Relaxed crystal structures

Cs2AgO (C2/m), relaxed in r2SCAN:
{"group": "C2/m", "cell": {"a": 12.567, "b": 4.53, "c": 10.338, "beta": 112.74}, "sites": [["Cs", "4i", 0.1161, 0.5, 0.398], ["Cs", "4i", 0.3086, 0.5, 0.1925], ["Ag", "4i", 0.0864, 0, 0.1199], ["O", "4i", 0.233, 0, 0.3169]]}

CsAgO (P-6m2), relaxed in r2SCAN:
{"group": "P-6m2", "cell": {"a": 8.327, "c": 4.059}, "sites": [["Cs", "3k", 0.4826, 0.5174, 0.5], ["Ag", "3j", 0.8918, 0.1082, 0], ["O", "3j", 0.166, 0.834, 0]]}
